Relaxed structures: amorphous SiO2/HfO2 with an oxide layer of 75% B and 25% Sc

Each slab has the added oxide between SiO2 below and HfO2 above. Learned potentials melted, quenched and relaxed it. DFT then relaxed only its middle, for up to 12 steps.

A slab (B6Hf24O108Sc2Si24), relaxed in r2SCAN:
164
Lattice="10.5 0 0 0 10.5 0 0 0 28" pbc="T T F"
O 8.038 7.598 5.036
O 1.297 8.131 5.121
O 9.515 9.741 5.058
O 1.614 5.299 5.238
O 1.598 0.231 5.286
O 8.597 4.931 5.421
O 2.584 2.646 5.535
O 6.602 9.758 5.515
Si 0.568 9.525 5.619
Si 8.099 9.102 5.665
O 4.185 0.449 5.996
O 0.085 3.268 6.033
Si 1.607 3.85 6.043
Si 8.619 6.443 6
Si 1.216 6.733 5.962
Si 2.69 1.112 6.118
O 10.165 6.702 6.401
Si 9.147 3.828 6.497
O 7.977 2.748 6.663
Si 5.559 10.349 6.654
O 0.426 9.484 7.245
O 2.138 6.81 7.297
O 8.351 9.051 7.277
O 6.371 1.012 7.401
O 7.773 6.522 7.372
O 2.039 4.202 7.562
O 2.243 1.185 7.688
O 9.152 0.88 7.863
Si 7.746 1.691 7.858
O 5.19 9.317 7.886
O 9.245 4.48 8.005
Si 9.56 9.828 8.033
Si 2.451 5.575 8.31
O 6.657 4.666 8.632
Si 8.066 5.465 8.553
O 4.051 5.562 8.555
Si 2.239 0.706 9.215
O 7.445 2.205 9.372
Si 5.244 4.849 9.416
Si 4.866 9.73 9.448
O 9.223 9.285 9.52
O 3.266 9.993 9.523
O 0.786 0.156 9.639
O 1.836 5.726 9.794
O 5.004 3.289 9.858
O 5.521 0.602 10.05
O 8.535 5.956 10.014
O 2.522 2.003 10.11
Si 6.082 2.118 10.275
O 5.266 8.491 10.395
Si 10.339 9.723 10.569
O 5.455 5.829 10.705
O 0.569 8.422 11.115
O 0.043 4.719 11.301
Si 1.579 5.231 11.319
Si 9.111 5.397 11.419
Si 5.54 7.277 11.43
Si 2.396 2.365 11.683
O 9.805 0.173 11.79
O 6.437 2.394 11.834
O 2.514 3.981 11.774
O 7.037 7.454 12.031
O 8.116 4.362 12.132
O 0.889 1.929 12.189
B 0.477 0.656 12.365
O 1.719 6.403 12.427
O 9.252 6.732 12.429
O 3.459 1.469 12.505
O 4.475 7.362 12.639
Si 7.281 3.225 12.948
O 1.271 10.175 12.92
B 7.928 7.03 12.963
Hf 0.657 7.979 13.008
Sc 3.226 10.328 13.5
O 8.107 2.174 13.841
O 6.335 4.085 13.992
O 7.731 6.758 14.235
O 2.204 8.389 14.304
Hf 3.756 6.93 14.422
O 9.776 8.463 14.549
O 6.806 9.696 14.813
O 1.475 2.97 14.943
O 2.56 5.448 14.876
O 2.611 0.789 15.061
Hf 7.572 0.829 15.245
B 2.551 2.164 15.224
O 5.668 1.583 15.308
O 10.479 5.379 15.272
Si 6.295 4.838 15.43
O 5.256 6.046 15.407
O 4.323 8.75 15.367
Si 1.378 4.561 15.511
B 10.16 9.198 15.624
O 9.874 0.05 15.834
O 3.646 2.799 15.78
B 4.978 2.568 15.853
Hf 8.94 6.543 15.859
O 7.679 5.075 16.218
Sc 2.545 9.346 16.305
O 5.693 3.637 16.541
O 0.411 8.548 16.56
Hf 5.858 9.172 16.651
O 7.595 7.973 16.779
B 0.007 0.658 17.034
O 1.594 4.334 17.097
O 7.089 0.306 17.165
O 1.338 0.461 17.268
O 2.513 7.643 17.455
O 4.001 10.2 17.57
O 9.648 1.314 17.813
O 9.448 6.615 17.968
O 5.391 7.761 18.106
Hf 0.496 7.833 18.492
O 4.103 2.649 18.681
Hf 5.794 3.833 18.702
O 4.193 5.256 18.7
Hf 7.669 7.484 18.736
Hf 2.779 0.688 18.821
Hf 2.487 4.066 18.776
Hf 8.192 0.399 18.864
Hf 3.705 7.166 18.914
O 9.433 9.111 18.856
O 1.631 2.3 19.332
O 6.931 2.272 19.268
O 6.816 5.663 19.27
O 1.687 6.015 19.33
O 1.818 9.334 19.34
O 6.935 9.336 19.355
O 2.96 0.548 20.946
O 8.21 0.548 20.95
O 2.958 4.048 20.948
O 2.96 7.548 20.945
O 8.21 4.048 20.952
O 8.212 7.547 20.95
O 0.431 0.548 21.138
O 5.682 0.548 21.142
O 0.43 4.049 21.142
O 5.68 4.046 21.142
O 0.431 7.548 21.142
O 5.684 7.547 21.141
Hf 1.546 2.299 21.429
Hf 6.798 2.298 21.434
Hf 1.545 5.799 21.428
Hf 6.797 5.796 21.432
Hf 1.547 9.298 21.427
Hf 6.798 9.297 21.432
Hf 4.21 0.546 22.532
Hf 9.463 0.546 22.533
Hf 4.209 4.045 22.532
Hf 9.46 4.047 22.536
Hf 4.21 7.546 22.529
Hf 9.461 7.548 22.534
O 2.915 2.3 22.904
O 8.166 2.3 22.909
O 2.914 5.802 22.903
O 8.165 5.799 22.908
O 2.916 9.301 22.902
O 8.166 9.3 22.907
O 0.108 2.296 22.956
O 5.357 2.297 22.959
O 0.107 5.798 22.957
O 5.355 5.795 22.954
O 0.108 9.298 22.955
O 5.357 9.296 22.955

A slab (B6Hf24O108Sc2Si24), relaxed in r2SCAN:
164
Lattice="10.5 0 0 0 10.5 0 0 0 29" pbc="T T F"
O 3.55 8.438 5.395
O 6.117 7.909 5.457
O 8.722 7.001 5.628
O 0.806 8.001 5.59
O 2.307 5.9 5.837
Si 2.321 7.546 6.018
O 5.354 0.035 6.055
O 6.654 5.325 6.098
Si 4.986 8.916 6.082
Si 7.18 6.887 6.188
O 6.625 2.439 6.459
Si 10.06 7.42 6.494
O 7.717 10.283 6.923
Si 6.469 0.862 6.979
O 0.992 3.598 7.03
Si 6.401 3.985 7.04
Si 1.484 5.181 7.085
O 0.138 6.085 7.255
O 9.618 8.591 7.546
O 4.889 4.062 7.61
O 2.421 7.739 7.632
O 7.299 7.582 7.673
O 4.834 8.659 7.688
Si 8.091 9.01 7.911
O 7.447 4.266 8.239
O 2.571 5.163 8.311
Si 1.266 2.675 8.365
O 0.709 1.144 8.478
Si 3.432 8.661 8.483
O 2.777 10.134 8.475
O 6.251 1.048 8.604
O 2.889 2.609 8.556
Si 3.678 4.028 8.677
Si 1.55 0.091 9.383
O 7.52 9.423 9.38
O 0.873 3.488 9.723
O 0.517 9.409 9.683
Si 7.626 4.096 9.826
Si 6.521 0.108 9.937
O 3.385 7.949 9.951
O 8.923 3.203 10.104
O 4.221 4.47 10.126
O 6.439 3.215 10.455
O 4.991 10.346 10.502
O 7.765 5.528 10.592
O 9.635 7.402 10.647
O 2.307 0.555 10.738
Si 10.281 3.59 10.882
Si 0.06 8.663 11.027
Si 5.045 3.567 11.174
O 7.386 0.548 11.255
Si 3.822 0.675 11.324
O 4.216 2.22 11.333
Si 2.854 7.539 11.418
Si 8.969 6.181 11.478
O 10.132 5.05 11.572
O 2.654 5.943 11.783
O 1.434 8.217 11.778
O 9.695 9.69 11.889
O 0.003 2.527 12.073
O 4.077 7.985 12.402
Si 8.305 10.331 12.407
O 5.364 4.252 12.593
O 3.694 0.236 12.869
O 8.475 6.726 12.924
B 2.981 5.364 12.964
B 4.682 7.115 13.231
O 7.468 9.173 13.16
O 8.805 0.981 13.411
Si 9.587 2.393 13.399
O 2.576 4.143 13.361
O 5.981 7.002 13.448
O 8.399 3.483 13.514
O 3.832 6.114 13.842
Si 7.436 7.667 13.784
O 5.598 1.661 13.971
Hf 6.49 3.378 13.995
Si 4.15 1.001 14.22
O 3.122 2.2 14.647
B 2.805 3.53 14.605
O 0.136 2.592 14.65
O 7.569 7.643 15.373
O 4.143 10.37 15.374
O 6.306 4.143 15.725
O 2.767 4.325 15.722
O 4.743 8.031 15.803
B 10.47 2.025 15.876
O 9.455 1.102 16.005
Hf 3.59 6.239 15.991
O 2.061 7.418 15.988
B 4.635 9.358 16.125
O 7.111 0.99 16.16
B 8.264 1.563 16.477
O 0.715 2.29 16.966
Sc 6.651 7.651 17.121
O 5.161 5.892 17.341
O 5.241 9.639 17.36
O 8.27 2.566 17.493
Hf 6.499 4.293 17.724
O 7.726 5.94 17.806
Hf 1.512 7.762 17.849
O 2.721 9.553 17.77
O 2.686 5.876 17.86
O 7.73 9.336 17.902
O 2.846 2.285 18.007
O 5.657 2.417 17.958
Sc 1.722 4.001 17.971
Hf 6.526 0.575 18.069
O 0.226 9.34 18.099
Hf 1.512 0.643 18.205
O 0.022 6.581 18.216
O 10.453 4.065 19.031
Hf 9.238 2.547 19.336
Hf 9.085 5.853 19.267
Hf 4.104 6.005 19.332
O 5.185 7.717 19.259
Hf 4.033 9.367 19.325
Hf 9.113 9.522 19.278
O 10.403 0.924 19.375
Hf 4.211 2.501 19.399
O 5.242 4.352 19.412
O 5.129 0.561 19.572
O 7.881 0.742 19.7
O 7.894 4.103 19.738
O 2.594 7.713 19.733
O 2.729 4.155 19.792
O 2.594 0.572 19.866
O 8.387 7.687 19.852
O 9.095 2.429 21.449
O 3.847 5.92 21.449
O 9.096 5.926 21.449
O 3.849 9.421 21.445
O 9.102 9.423 21.448
O 3.846 2.432 21.451
O 1.316 2.424 21.64
O 6.567 2.426 21.643
O 1.317 5.923 21.64
O 6.568 5.924 21.645
O 1.322 9.424 21.647
O 6.572 9.422 21.637
Hf 2.433 0.676 21.93
Hf 7.685 0.676 21.925
Hf 2.437 4.175 21.931
Hf 7.685 4.175 21.931
Hf 2.437 7.673 21.927
Hf 7.688 7.673 21.931
Hf 5.098 2.424 23.036
Hf 10.347 2.424 23.034
Hf 5.099 5.922 23.037
Hf 10.35 5.923 23.034
Hf 5.101 9.421 23.029
Hf 10.349 9.423 23.036
O 3.802 0.676 23.401
O 9.05 0.678 23.402
O 3.803 4.181 23.41
O 9.054 4.181 23.407
O 3.806 7.674 23.399
O 9.056 7.676 23.406
O 0.993 0.676 23.459
O 6.243 0.671 23.45
O 0.997 4.172 23.457
O 6.247 4.171 23.461
O 0.998 7.671 23.457
O 6.248 7.676 23.457

A slab (B6Hf24O108Sc2Si24), relaxed in r2SCAN:
164
Lattice="10.5 0 0 0 10.5 0 0 0 28" pbc="T T F"
O 10.174 3.996 5.145
O 0.719 6.55 5.213
O 10.313 9.225 5.306
O 7.575 3.194 5.447
O 9.475 1.37 5.537
O 2.319 4.42 5.524
O 6.128 1.006 5.623
O 4.923 3.544 5.798
Si 0.816 5 5.778
Si 9.132 2.937 5.854
Si 0.765 8.012 5.917
O 2.261 8.677 5.977
Si 6.217 2.586 6.124
O 4.152 6.164 6.066
Si 10.264 0.127 6.19
O 5.412 8.695 6.2
Si 3.755 4.588 6.297
O 3.888 0.28 6.377
O 1.303 0.606 6.406
Si 5.433 10.312 6.518
Si 2.505 10.096 6.779
Si 4.936 7.294 6.942
O 0.504 5.069 7.376
O 6.242 6.45 7.39
O 9.269 3.171 7.458
O 0.287 7.834 7.461
O 6.409 2.52 7.75
O 9.679 10.195 7.653
O 8.171 8.088 7.811
O 3.454 4.271 7.86
O 6.099 10.469 8
Si 9.75 4.507 8.243
O 4.032 7.667 8.247
Si 9.619 8.668 8.211
O 8.523 5.543 8.369
Si 7.463 6.754 8.382
O 2.544 9.824 8.371
Si 6.594 1.3 8.811
Si 3.35 8.745 9.257
O 8.126 1.389 9.371
Si 3.227 4.297 9.487
O 10.373 4.102 9.617
O 9.618 8.688 9.838
O 2.304 5.581 9.86
O 6.912 6.821 9.891
O 2.295 3.084 10.093
O 5.723 1.194 10.202
O 4.444 9.434 10.168
O 7.066 9.454 10.216
O 2.361 8.064 10.334
O 0.074 1.688 10.442
O 4.598 4.372 10.425
Si 0.741 3.157 10.577
Si 8.988 1.477 10.745
Si 5.717 10.153 10.807
Si 8.482 9.148 10.931
Si 2.385 6.636 11.069
O 8.711 5.383 11.18
Si 7.573 6.495 11.329
O 8.893 0.075 11.592
O 8.492 2.741 11.642
Si 4.876 5.083 11.896
O 3.764 6.284 11.893
O 8.206 7.877 11.93
O 0.302 3.912 11.987
Si 9.169 4.152 12.154
O 6.323 5.872 12.193
O 1.171 6.657 12.165
O 5.708 9.917 12.386
O 0.844 9.923 12.833
B 2.165 9.749 13.101
O 3.15 0.14 13.24
O 0.903 1.748 13.156
O 5.006 4.074 13.175
B 0.404 0.549 13.507
O 2.55 8.439 13.458
O 8.559 4.581 13.57
Si 1.531 7.141 13.669
Sc 4.588 9.36 13.84
B 1.339 2.76 13.994
O 2.659 3.044 13.996
O 2.524 6.035 14.326
O 6.712 2.453 14.417
Sc 6.811 4.657 14.429
O 10.168 0.378 14.629
Hf 4.423 2.412 14.551
O 4.67 7.186 14.665
O 0.383 7.415 14.751
O 0.476 3.357 14.873
O 5.071 0.474 14.96
B 3.624 6.372 15.013
B 7.613 2.372 15.407
O 8.054 3.572 15.947
O 5.099 3.89 15.868
O 6.797 6.018 16.112
O 8.092 1.299 16.195
O 3.353 1.752 16.333
O 3.667 5.941 16.346
Hf 9.895 0.184 16.515
O 3.697 8.945 16.545
O 8.845 8.908 16.478
O 6.186 9.039 16.532
Hf 10.142 3.651 16.582
O 9.546 5.586 16.691
Hf 10.268 7.471 16.651
Hf 5.283 7.28 16.758
Hf 4.874 0.168 16.92
B 5.585 3.471 17.061
O 0.83 9.379 17.099
O 5.692 2.094 17.215
O 0.466 1.762 17.267
O 1.358 4.086 17.582
O 1.374 7.008 17.815
Hf 2.364 2.186 17.947
Hf 7.8 5.56 17.884
O 6.33 4.085 18.038
Hf 2.696 5.463 18.061
Hf 2.461 8.804 18.057
Hf 7.572 8.975 18.082
Hf 7.487 1.921 18.171
O 6.541 7.183 18.35
O 6.361 0.152 18.429
O 3.371 0.25 18.478
O 8.901 0.275 18.479
O 8.917 3.6 18.456
O 3.673 3.701 18.53
O 3.852 7.229 18.542
O 9.041 7.309 18.504
O 2.545 1.988 20.172
O 7.796 1.99 20.177
O 2.537 5.474 20.175
O 7.787 5.474 20.177
O 2.544 8.978 20.174
O 7.796 8.977 20.175
O 5.071 1.983 20.369
O 10.32 1.979 20.367
O 5.063 5.482 20.376
O 10.313 5.476 20.371
O 5.066 8.979 20.37
O 10.32 8.974 20.363
Hf 3.955 0.232 20.658
Hf 9.206 0.227 20.657
Hf 3.949 3.73 20.662
Hf 9.196 3.726 20.663
Hf 3.95 7.229 20.662
Hf 9.201 7.225 20.659
Hf 1.287 1.979 21.755
Hf 6.538 1.982 21.759
Hf 1.282 5.474 21.759
Hf 6.533 5.479 21.762
Hf 1.286 8.975 21.755
Hf 6.536 8.979 21.757
O 2.578 0.231 22.123
O 7.829 0.231 22.124
O 2.574 3.728 22.133
O 7.823 3.73 22.138
O 2.574 7.227 22.13
O 7.826 7.227 22.128
O 0.139 0.225 22.182
O 5.389 0.23 22.185
O 0.132 3.726 22.189
O 5.382 3.73 22.191
O 0.135 7.228 22.187
O 5.385 7.234 22.192

A slab (B6Hf24O108Sc2Si24), relaxed in r2SCAN:
164
Lattice="10.5 0 0 0 10.5 0 0 0 29" pbc="T T F"
O 3.506 0.895 5.333
O 6.03 0.002 5.461
O 0.724 1.404 5.484
O 8.492 1.073 5.562
O 3.828 8.836 5.773
Si 4.524 10.298 5.997
Si 2.151 1.126 6.216
Si 9.848 1.529 6.341
O 1.508 7.546 6.334
Si 7.138 0.727 6.407
O 4.62 3.964 6.446
O 7.426 4.479 6.39
O 1.972 4.996 6.543
O 9.909 5.659 6.624
O 9.697 3.078 6.748
Si 2.565 8.672 6.817
O 1.912 10.171 6.938
O 6.497 2.115 6.977
Si 6.124 3.7 7.049
Si 0.924 6.165 7.008
O 2.488 2.455 7.112
Si 3.104 3.962 7.113
Si 8.919 4.444 7.096
O 4.598 0.019 7.635
O 7.571 10.186 7.59
O 9.974 0.565 7.654
O 3.237 8.404 8.291
Si 8.942 10.105 8.472
O 6.092 4.233 8.592
O 3.309 4.565 8.578
O 0.801 6.593 8.577
O 8.658 4.427 8.714
O 9.435 8.549 8.707
Si 4.135 9.627 8.92
Si 10.457 7.59 9.532
Si 7.341 4.249 9.618
O 5.414 9.084 9.778
O 8.641 0.28 9.892
O 3.251 0.013 9.986
Si 3.492 4.652 10.16
O 7.434 2.85 10.408
O 0.995 8.5 10.385
O 4.239 6.043 10.506
O 7.208 5.424 10.713
O 9.585 6.814 10.653
O 2.055 4.557 10.906
O 4.386 3.547 10.969
Si 5.74 9.105 11.384
Si 8.534 10.47 11.467
Si 3.284 0.116 11.622
O 7.306 9.413 11.668
Si 0.734 9.038 11.902
O 9.986 10.032 11.949
Si 7.343 2.515 11.99
Si 4.489 6.368 12.083
O 5.252 7.767 12.117
O 4.755 10.166 12.079
O 3.192 1.62 12.213
O 8.319 1.308 12.329
O 5.868 1.99 12.329
Si 4.419 2.672 12.332
Si 7.204 5.331 12.336
Si 9.807 6.608 12.253
O 2.105 9.758 12.318
Si 1.813 5.006 12.454
O 0.242 5.337 12.489
O 3.006 6.126 12.749
O 7.698 3.86 12.817
O 5.647 5.434 12.772
O 0.2 7.828 12.844
O 8.322 6.379 12.912
O 1.979 3.804 13.506
O 4.341 3.264 13.852
B 1.44 3.441 14.708
O 0.1 3.496 14.885
B 4.663 4.034 14.998
O 0.169 5.828 15.227
O 4.115 5.231 15.268
B 10.045 4.617 15.42
O 6.037 6.492 15.422
O 3.373 10.399 15.351
Sc 3.784 1.763 15.556
O 2.2 2.971 15.751
B 0.05 7.129 15.762
O 5.303 3.237 15.909
O 1.191 7.851 15.948
B 4.831 6.213 15.974
O 8.877 4.409 16.086
O 9.256 7.547 16.07
O 5.34 9.225 16.092
Sc 7.736 6.095 16.173
B 4.107 9.69 16.219
O 4.389 6.794 17.141
O 3.81 1.719 17.545
O 3.583 9.482 17.595
O 0.177 2.016 17.743
O 7.287 2.097 17.771
O 0.355 4.493 17.828
O 7.068 4.68 17.751
O 7.286 7.245 17.77
Hf 1.699 8.44 17.811
O 0.131 9.753 17.8
O 3.713 4.262 17.926
O 7.301 9.73 17.921
Hf 1.933 3.177 18.035
Hf 9.022 3.21 18.017
Hf 5.632 8.458 17.977
Hf 5.529 3.177 18.063
O 0.12 7.255 18.126
Hf 8.975 8.432 18.212
O 2.248 6.952 19.134
Hf 3.697 0.474 19.279
Hf 0.221 0.613 19.299
Hf 7.257 0.665 19.316
Hf 3.797 5.743 19.277
Hf 0.265 5.768 19.374
Hf 7.174 5.867 19.393
O 2.042 1.728 19.457
O 5.429 1.685 19.49
O 5.427 6.972 19.499
O 8.992 1.746 19.558
O 8.987 4.424 19.683
O 8.871 6.969 19.69
O 1.983 9.689 19.687
O 5.359 9.657 19.67
O 1.964 4.438 19.792
O 5.534 4.389 19.784
O 9.021 9.727 19.818
O 0.231 0.313 21.435
O 3.726 0.311 21.439
O 7.23 0.312 21.441
O 0.232 5.562 21.432
O 3.717 5.563 21.432
O 7.222 5.561 21.428
O 0.232 3.035 21.634
O 3.729 3.035 21.632
O 7.233 3.037 21.629
O 0.225 8.287 21.627
O 3.725 8.286 21.633
O 7.226 8.286 21.624
Hf 1.98 4.153 21.92
Hf 5.479 4.152 21.913
Hf 8.983 4.15 21.916
Hf 1.975 9.403 21.92
Hf 5.477 9.403 21.923
Hf 8.977 9.403 21.919
Hf 0.231 1.564 23.023
Hf 3.73 1.566 23.023
Hf 7.232 1.569 23.023
Hf 0.225 6.817 23.017
Hf 3.723 6.814 23.017
Hf 7.224 6.816 23.012
O 1.978 0.272 23.395
O 5.479 0.273 23.396
O 8.984 0.273 23.393
O 5.483 2.715 23.443
O 8.98 2.716 23.45
O 1.976 5.524 23.394
O 5.472 5.523 23.382
O 8.976 5.525 23.383
O 1.972 7.966 23.447
O 5.477 7.963 23.445
O 8.973 7.965 23.444
O 1.982 2.715 23.45

A slab (B6Hf24O108Sc2Si24), relaxed in r2SCAN:
164
Lattice="10.5 0 0 0 10.5 0 0 0 29" pbc="T T F"
O 4.682 3.587 5.386
O 3.889 1.062 5.47
O 7.399 4.626 5.498
O 5.248 6.187 5.463
O 4.439 8.883 5.56
O 2.062 2.992 5.822
O 0.279 1.008 5.902
Si 5.783 4.693 5.881
Si 3.622 2.554 6.109
O 9.86 3.636 6.074
O 9.553 6.292 6.232
O 8.658 9.953 6.159
Si 5.192 7.603 6.258
Si 4.602 10.347 6.267
O 6.201 0.14 6.435
Si 0.587 2.57 6.394
Si 8.778 4.847 6.398
O 6.732 8.081 6.535
O 0.325 8.695 6.669
Si 10.162 10.208 6.7
Si 7.301 9.563 6.937
Si 10.303 7.266 7.323
O 5.727 4.439 7.473
O 4.367 7.405 7.628
O 3.867 2.398 7.728
O 4.069 10.345 7.812
O 8.222 4.952 7.945
O 1.017 6.368 7.939
O 0.714 2.523 8.01
O 10.142 0.188 8.254
O 7.586 9.566 8.54
Si 6.739 4.906 8.631
O 9.318 7.638 8.567
Si 4.22 1.172 8.754
Si 10.347 1.604 9.021
Si 4.479 6.776 9.101
O 3.23 5.722 9.25
O 5.981 6.194 9.216
O 8.907 2.312 9.33
Si 1.677 6.205 9.394
O 5.654 1.228 9.541
Si 8.463 8.608 9.5
O 6.881 3.914 9.869
O 3.134 1.005 9.953
O 0.753 5.129 10.148
O 1.717 7.637 10.195
O 4.322 7.816 10.323
O 0.513 1.451 10.469
Si 8.106 3.096 10.508
O 7.521 7.793 10.575
O 9.088 9.532 10.732
Si 6.092 1.022 11.117
Si 2.969 7.992 11.195
O 9.1 4.119 11.309
Si 3.267 0.585 11.526
O 7.308 2.048 11.475
O 6.599 10.063 11.55
Si 0.108 4.689 11.556
Si 7.8 9.004 11.661
O 3.028 9.496 11.735
O 4.721 1.151 12.001
Si 0.745 1.89 12.006
O 0.982 3.477 12.144
O 2.853 6.887 12.393
O 2.137 1.239 12.461
O 0.34 5.921 12.603
O 9.997 1.46 12.91
O 7.994 8.568 13.158
Si 1.688 6.392 13.407
B 9.04 1.661 13.856
B 8.767 7.965 14.11
O 8.665 2.924 14.278
O 2.199 5.146 14.33
O 8.442 0.57 14.411
O 8.621 6.661 14.388
O 1.422 7.631 14.386
O 9.652 8.769 14.799
B 7.546 3.102 15.104
O 6.574 2.198 15.231
B 1.78 4.484 15.428
Si 0.464 8.189 15.581
B 8.627 0.211 15.724
O 3.941 1.898 15.79
O 0.475 4.335 15.853
O 7.547 4.274 15.858
Sc 9.206 5.667 15.894
O 4.445 9.496 15.95
Hf 5.505 0.65 15.974
B 3.972 3.138 16.244
O 2.764 3.922 16.259
O 9.753 0.463 16.392
O 1.311 9.335 16.367
O 7.457 10.232 16.397
O 0.035 7.003 16.582
O 4.969 3.756 16.97
Hf 3.169 8.671 17.235
O 2.815 6.759 17.431
O 8.112 6.26 17.579
Hf 0.327 3.506 17.796
Hf 6.833 4.631 17.774
O 1.312 1.743 17.937
O 5.644 0.806 17.962
O 8.876 3.809 18.123
Sc 3.597 4.91 18.105
Hf 0.224 10.309 18.105
O 5.37 5.98 18.154
O 1.52 4.862 18.51
O 9.213 8.965 18.457
Hf 7.487 10.169 18.491
O 8.943 1.06 18.656
O 4.339 8.635 18.807
O 1.606 8.761 18.752
O 3.597 3.137 19.285
O 6.665 3.249 19.27
Hf 1.685 6.849 19.279
Hf 8.596 7.148 19.285
O 6.96 8.445 19.425
Hf 5.133 1.835 19.633
Hf 5.323 7.238 19.714
Hf 8.567 2.583 19.832
Hf 1.872 2.034 19.893
O 0.053 3.046 19.851
O 0.49 0.432 20.047
O 7.103 5.92 20.044
O 3.486 6.107 20.018
O 10.361 6.41 19.956
O 3.499 0.73 20.102
O 6.961 0.81 20.141
O 1.771 4.09 21.676
O 5.269 4.09 21.675
O 8.765 4.092 21.678
O 1.78 9.341 21.672
O 5.281 9.34 21.676
O 8.776 9.342 21.672
O 1.773 1.37 21.866
O 5.274 1.369 21.872
O 8.773 1.372 21.869
O 1.774 6.619 21.87
O 5.276 6.62 21.872
O 8.775 6.62 21.871
Hf 0.023 0.257 22.151
Hf 3.523 0.256 22.155
Hf 7.024 0.256 22.159
Hf 0.023 5.506 22.158
Hf 3.524 5.506 22.156
Hf 7.023 5.505 22.16
Hf 1.77 2.841 23.259
Hf 5.27 2.844 23.261
Hf 8.77 2.842 23.262
Hf 1.777 8.094 23.258
Hf 5.278 8.093 23.262
Hf 8.777 8.093 23.259
O 0.016 4.138 23.632
O 3.519 4.141 23.633
O 7.014 4.138 23.636
O 0.026 9.389 23.625
O 3.528 9.392 23.633
O 7.029 9.389 23.635
O 0.023 1.695 23.683
O 3.518 1.698 23.681
O 7.022 1.695 23.686
O 0.027 6.947 23.686
O 3.526 6.949 23.681
O 7.028 6.946 23.687

A slab (B6Hf24O108Sc2Si24), relaxed in r2SCAN:
164
Lattice="10.5 0 0 0 10.5 0 0 0 29" pbc="T T F"
O 6.951 3.549 5.388
O 6.337 0.711 5.458
O 8.089 6.135 5.714
O 4.456 2.57 5.759
O 9.718 8.455 5.771
Si 6.037 2.273 5.9
O 7.079 8.586 5.94
O 1.895 8.942 5.923
O 0.237 0.528 6.065
Si 8.378 7.651 6.306
O 2.039 2.406 6.396
Si 7.242 4.876 6.361
O 3.613 6.975 6.45
Si 0.393 9.435 6.364
O 4.548 9.423 6.43
Si 6.135 9.835 6.38
O 5.799 5.492 6.754
Si 3.227 8.515 6.778
O 9.952 2.892 6.886
Si 0.662 1.818 6.971
Si 3.451 2.865 7.015
O 3.433 4.455 7.297
Si 4.321 5.8 7.32
O 6.229 2.314 7.498
O 8.01 4.345 7.705
O 8.595 7.397 7.894
O 6.647 10.227 7.877
O 0.296 9.447 7.977
Si 8.977 3.139 8.169
O 3.767 2.085 8.432
O 2.76 8.645 8.352
Si 6.831 1.205 8.498
O 0.946 1.65 8.582
O 8.358 1.677 8.6
O 4.397 6.359 8.817
Si 1.286 8.733 9.039
O 0.512 7.299 9.216
Si 9.362 7.384 9.318
O 9.804 3.413 9.546
O 5.978 1.425 9.848
Si 4.373 1.701 9.896
Si 0.608 2.51 9.908
O 1.759 3.587 10.129
O 8.939 6.054 10.112
O 8.929 8.685 10.231
O 3.76 0.284 10.399
Si 4.288 6.629 10.43
O 1.328 9.55 10.367
O 3.238 5.523 10.929
O 3.791 8.137 10.919
O 4.069 2.891 10.955
O 0.587 1.458 11.176
Si 2.888 3.981 11.202
O 5.684 6.265 11.168
Si 3.799 9.654 11.561
Si 0.909 10.432 11.615
Si 9.045 5.815 11.708
Si 8.836 8.816 11.871
O 7.752 4.958 12.126
O 10.353 4.972 12.123
O 7.416 9.424 12.312
O 10.125 9.764 12.347
O 9.076 7.298 12.412
Si 6.277 5.51 12.488
O 2.36 10.18 12.468
O 5.042 9.817 12.552
O 2.225 3.954 12.682
O 5.387 4.264 13.031
B 6.354 9.873 13.109
Si 1.074 4.986 13.178
O 1.71 6.517 13.171
O 6.458 6.594 13.671
B 1.476 7.473 14.115
O 6.51 10.376 14.329
B 5.278 3.868 14.382
O 2.617 8.279 14.449
Sc 2.393 0.004 14.744
O 0.586 4.65 14.676
O 5.129 2.591 14.758
O 0.392 7.527 14.901
O 1.645 1.824 15.089
Si 5.95 6.392 15.207
O 5.355 4.877 15.325
B 3.396 7.45 15.314
O 4.726 7.483 15.284
Sc 5.561 0.94 15.72
O 3.875 10.379 15.935
Hf 0.621 5.946 16.121
O 2.672 6.595 16.102
B 1.309 1.472 16.347
O 7.087 6.613 16.284
O 1.339 0.085 16.558
O 9.672 5.801 17.401
O 1.19 2.27 17.479
O 6.397 1.036 17.599
O 9.231 1.33 17.797
O 1.55 5.087 17.822
O 4.062 8.39 17.848
O 9.258 8.653 17.826
O 3.721 1.607 17.927
O 4.103 4.995 17.926
O 6.774 8.66 17.945
Hf 2.896 10.064 17.92
Hf 8.016 6.969 18.031
O 1.568 8.337 17.962
Hf 2.856 3.375 18.329
Hf 2.934 6.756 18.291
Hf 8.066 10.311 18.284
O 7.373 4.833 18.403
B 7.927 3.798 19.108
Hf 0.036 1.564 19.235
Hf 5.327 1.438 19.322
O 9.268 3.577 19.333
Hf 0.104 5.221 19.345
Hf 5.481 5.042 19.416
Hf 5.429 8.536 19.396
Hf 0.117 8.615 19.352
O 4.232 10.241 19.544
O 1.482 10.484 19.504
O 4.359 3.284 19.726
O 4.328 6.741 19.748
O 9.493 6.855 19.672
O 6.935 3.102 19.804
O 1.446 3.322 19.805
O 6.789 6.834 19.775
O 9.475 10.313 19.793
O 1.57 6.691 19.864
O 6.761 10.365 19.89
O 0.38 1.551 21.491
O 5.629 1.551 21.498
O 0.38 5.051 21.492
O 5.63 5.051 21.498
O 5.63 8.55 21.497
O 0.381 8.55 21.493
O 2.908 1.546 21.693
O 8.155 1.546 21.693
O 2.908 5.046 21.691
O 8.156 5.047 21.692
O 2.909 8.546 21.689
O 8.158 8.545 21.694
Hf 1.795 3.296 21.976
Hf 7.044 3.296 21.982
Hf 1.795 6.796 21.976
Hf 7.044 6.796 21.982
Hf 1.796 10.296 21.977
Hf 7.045 10.295 21.982
Hf 4.38 1.544 23.082
Hf 9.633 1.545 23.077
Hf 4.38 5.045 23.082
Hf 9.632 5.046 23.078
Hf 4.38 8.544 23.081
Hf 9.633 8.544 23.079
O 0.427 3.297 23.448
O 0.427 10.3 23.45
O 3.235 3.297 23.504
O 5.676 3.298 23.456
O 8.487 3.296 23.504
O 0.428 6.798 23.45
O 3.234 6.795 23.503
O 5.676 6.799 23.456
O 8.487 6.795 23.506
O 3.235 10.295 23.504
O 5.676 10.298 23.454
O 8.487 10.295 23.505
